Relaxed structures: Hg3BiClI2

In Hg3BiClI2, every Bi atom was replaced by P or As. Each began in the structure of Hg3BiClI2, and the atoms and the lattice relaxed within its symmetry.

Hg3BiClI2 (Pm), relaxed in PBEsol (VASP):
{"group": "Pm", "cell": {"a": 6.95, "b": 4.966, "c": 7.523, "beta": 101.6}, "sites": [["Bi", "1a", 0.6165, 0, 0.7999], ["Cl", "1b", 0.1034, 0.5, 0.9155], ["Hg", "1a", 0.8122, 0, 0.5131], ["Hg", "1a", 0.9494, 0, 0.0694], ["Hg", "1b", 0.4598, 0.5, 0.8817], ["I", "1a", 0.1852, 0, 0.4152], ["I", "1b", 0.6513, 0.5, 0.2906]]}

Hg3BiClI2 (Pm), relaxed in PBEsol+SOC (our DFT code):
{"group": "Pm", "cell": {"a": 6.995, "b": 4.902, "c": 7.54, "beta": 101.5}, "sites": [["Bi", "1a", 0.6214, 0, 0.8011], ["Cl", "1b", 0.1065, 0.5, 0.9178], ["Hg", "1a", 0.8078, 0, 0.5078], ["Hg", "1a", 0.9522, 0, 0.0696], ["Hg", "1b", 0.4588, 0.5, 0.8862], ["I", "1a", 0.181, 0, 0.4135], ["I", "1b", 0.65, 0.5, 0.2892]]}

Hg3BiClI2 (Pm), relaxed in r2SCAN+SOC (our DFT code):
{"group": "Pm", "cell": {"a": 7.088, "b": 4.982, "c": 7.604, "beta": 100.73}, "sites": [["Bi", "1a", 0.6222, 0, 0.8056], ["Cl", "1b", 0.1094, 0.5, 0.9096], ["Hg", "1a", 0.8148, 0, 0.5191], ["Hg", "1a", 0.9463, 0, 0.0686], ["Hg", "1b", 0.4628, 0.5, 0.8827], ["I", "1a", 0.1758, 0, 0.4067], ["I", "1b", 0.6465, 0.5, 0.2931]]}

Hg3BiClI2 (Pm), relaxed in SCAN+rVV10 (VASP):
{"group": "Pm", "cell": {"a": 6.938, "b": 4.905, "c": 7.517, "beta": 101.12}, "sites": [["Bi", "1a", 0.6263, 0, 0.8113], ["Cl", "1b", 0.0963, 0.5, 0.8941], ["Hg", "1a", 0.8158, 0, 0.5233], ["Hg", "1a", 0.951, 0, 0.0809], ["Hg", "1b", 0.4556, 0.5, 0.865], ["I", "1a", 0.1876, 0, 0.4183], ["I", "1b", 0.6452, 0.5, 0.2925]]}

Hg3BiClI2 (Pm), relaxed in HSE06 (our DFT code):
{"group": "Pm", "cell": {"a": 7.191, "b": 5.046, "c": 7.654, "beta": 98.61}, "sites": [["Bi", "1a", 0.6223, 0, 0.81], ["Cl", "1b", 0.1318, 0.5, 0.92], ["Hg", "1a", 0.8066, 0, 0.5175], ["Hg", "1a", 0.9416, 0, 0.0567], ["Hg", "1b", 0.4807, 0.5, 0.8931], ["I", "1a", 0.1539, 0, 0.3898], ["I", "1b", 0.641, 0.5, 0.2984]]}

Hg3BiClI2 (Pm), relaxed in B3PW91 (VASP):
{"group": "Pm", "cell": {"a": 7.438, "b": 4.983, "c": 7.829, "beta": 96.89}, "sites": [["Bi", "1a", 0.6402, 0, 0.8161], ["Cl", "1b", 0.1443, 0.5, 0.9288], ["Hg", "1a", 0.7919, 0, 0.5061], ["Hg", "1a", 0.9519, 0, 0.047], ["Hg", "1b", 0.4865, 0.5, 0.9043], ["I", "1a", 0.1346, 0, 0.3787], ["I", "1b", 0.6285, 0.5, 0.3044]]}

Hg3BiClI2 (Pm), relaxed in LDA (SIESTA):
{"group": "Pm", "cell": {"a": 6.755, "b": 4.855, "c": 7.194, "beta": 99.37}, "sites": [["Bi", "1a", 0.6113, 0, 0.8105], ["Cl", "1b", 0.0671, 0.5, 0.895], ["Hg", "1a", 0.8304, 0, 0.5196], ["Hg", "1a", 0.9505, 0, 0.0762], ["Hg", "1b", 0.4366, 0.5, 0.8786], ["I", "1a", 0.2147, 0, 0.4127], ["I", "1b", 0.6673, 0.5, 0.2927]]}

Hg3PClI2 (Pm), relaxed in PBEsol (VASP):
{"group": "Pm", "cell": {"a": 6.834, "b": 4.48, "c": 7.312, "beta": 98.03}, "sites": [["Cl", "1b", 0.1301, 0.5, 0.8918], ["Hg", "1a", 0.7932, 0, 0.5421], ["Hg", "1a", 0.9376, 0, 0.0561], ["Hg", "1b", 0.5084, 0.5, 0.8662], ["I", "1a", 0.1512, 0, 0.3982], ["I", "1b", 0.6099, 0.5, 0.3047], ["P", "1a", 0.6474, 0, 0.8264]]}

Hg3PClI2 (Pm), relaxed in SCAN+rVV10 (VASP):
{"group": "Pm", "cell": {"a": 6.784, "b": 4.463, "c": 7.315, "beta": 100.87}, "sites": [["Cl", "1b", 0.1236, 0.5, 0.8822], ["Hg", "1a", 0.8024, 0, 0.552], ["Hg", "1a", 0.9346, 0, 0.0672], ["Hg", "1b", 0.5037, 0.5, 0.8497], ["I", "1a", 0.1593, 0, 0.4143], ["I", "1b", 0.6095, 0.5, 0.2988], ["P", "1a", 0.6447, 0, 0.8212]]}

Hg3PClI2 (Pm), relaxed in HSE06 (our DFT code):
{"group": "Pm", "cell": {"a": 7.161, "b": 4.5, "c": 7.512, "beta": 91.4}, "sites": [["Cl", "1b", 0.1582, 0.5, 0.8937], ["Hg", "1a", 0.7789, 0, 0.5389], ["Hg", "1a", 0.9363, 0, 0.0362], ["Hg", "1b", 0.5255, 0.5, 0.8852], ["I", "1a", 0.1175, 0, 0.3577], ["I", "1b", 0.5991, 0.5, 0.3319], ["P", "1a", 0.6624, 0, 0.8419]]}

Hg3PClI2 (Pm), relaxed in LDA (SIESTA):
{"group": "Pm", "cell": {"a": 6.484, "b": 4.426, "c": 7.086, "beta": 100.95}, "sites": [["Cl", "1b", 0.083, 0.5, 0.8762], ["Hg", "1a", 0.831, 0, 0.566], ["Hg", "1a", 0.922, 0, 0.0782], ["Hg", "1b", 0.472, 0.5, 0.8371], ["I", "1a", 0.2012, 0, 0.42], ["I", "1b", 0.6453, 0.5, 0.2922], ["P", "1a", 0.6233, 0, 0.8156]]}

Hg3AsClI2 (Pm), relaxed in PBEsol (VASP):
{"group": "Pm", "cell": {"a": 6.79, "b": 4.628, "c": 7.336, "beta": 100.38}, "sites": [["As", "1a", 0.6348, 0, 0.8165], ["Cl", "1b", 0.1137, 0.5, 0.8946], ["Hg", "1a", 0.8046, 0, 0.5376], ["Hg", "1a", 0.9396, 0, 0.0669], ["Hg", "1b", 0.4859, 0.5, 0.8613], ["I", "1a", 0.1715, 0, 0.4117], ["I", "1b", 0.6277, 0.5, 0.2968]]}

Hg3AsClI2 (Pm), relaxed in PBEsol+SOC (our DFT code):
{"group": "Pm", "cell": {"a": 6.818, "b": 4.592, "c": 7.329, "beta": 99.42}, "sites": [["As", "1a", 0.6398, 0, 0.8198], ["Cl", "1b", 0.1217, 0.5, 0.8973], ["Hg", "1a", 0.7982, 0, 0.5336], ["Hg", "1a", 0.9422, 0, 0.0624], ["Hg", "1b", 0.4923, 0.5, 0.8666], ["I", "1a", 0.1628, 0, 0.4056], ["I", "1b", 0.6209, 0.5, 0.3001]]}

Hg3AsClI2 (Pm), relaxed in r2SCAN+SOC (our DFT code):
{"group": "Pm", "cell": {"a": 6.911, "b": 4.639, "c": 7.418, "beta": 99.35}, "sites": [["As", "1a", 0.6392, 0, 0.8205], ["Cl", "1b", 0.1232, 0.5, 0.8915], ["Hg", "1a", 0.8059, 0, 0.5434], ["Hg", "1a", 0.9336, 0, 0.0649], ["Hg", "1b", 0.4926, 0.5, 0.8597], ["I", "1a", 0.1592, 0, 0.4025], ["I", "1b", 0.624, 0.5, 0.3029]]}

Hg3AsClI2 (Pm), relaxed in SCAN+rVV10 (VASP):
{"group": "Pm", "cell": {"a": 6.78, "b": 4.598, "c": 7.351, "beta": 101.28}, "sites": [["As", "1a", 0.6363, 0, 0.8165], ["Cl", "1b", 0.1117, 0.5, 0.8826], ["Hg", "1a", 0.8122, 0, 0.5489], ["Hg", "1a", 0.9348, 0, 0.0734], ["Hg", "1b", 0.4874, 0.5, 0.8513], ["I", "1a", 0.1724, 0, 0.4169], ["I", "1b", 0.6231, 0.5, 0.2958]]}

Hg3AsClI2 (Pm), relaxed in HSE06 (our DFT code):
{"group": "Pm", "cell": {"a": 7.207, "b": 4.625, "c": 7.57, "beta": 93.09}, "sites": [["As", "1a", 0.6572, 0, 0.8361], ["Cl", "1b", 0.1527, 0.5, 0.902], ["Hg", "1a", 0.7817, 0, 0.5292], ["Hg", "1a", 0.9419, 0, 0.0414], ["Hg", "1b", 0.5124, 0.5, 0.8878], ["I", "1a", 0.1242, 0, 0.3659], ["I", "1b", 0.6077, 0.5, 0.323]]}

Hg3AsClI2 (Pm), relaxed in B3PW91 (VASP):
{"group": "Pm", "cell": {"a": 7.303, "b": 4.642, "c": 7.617, "beta": 92.06}, "sites": [["As", "1a", 0.6607, 0, 0.8384], ["Cl", "1b", 0.1588, 0.5, 0.9038], ["Hg", "1a", 0.776, 0, 0.5265], ["Hg", "1a", 0.9449, 0, 0.0356], ["Hg", "1b", 0.517, 0.5, 0.8943], ["I", "1a", 0.1176, 0, 0.3606], ["I", "1b", 0.6027, 0.5, 0.3261]]}

Hg3AsClI2 (Pm), relaxed in LDA (SIESTA):
{"group": "Pm", "cell": {"a": 6.546, "b": 4.573, "c": 7.073, "beta": 100.24}, "sites": [["As", "1a", 0.6168, 0, 0.8152], ["Cl", "1b", 0.0733, 0.5, 0.8765], ["Hg", "1a", 0.8344, 0, 0.5545], ["Hg", "1a", 0.9303, 0, 0.0779], ["Hg", "1b", 0.4585, 0.5, 0.8511], ["I", "1a", 0.2087, 0, 0.4162], ["I", "1b", 0.6559, 0.5, 0.294]]}
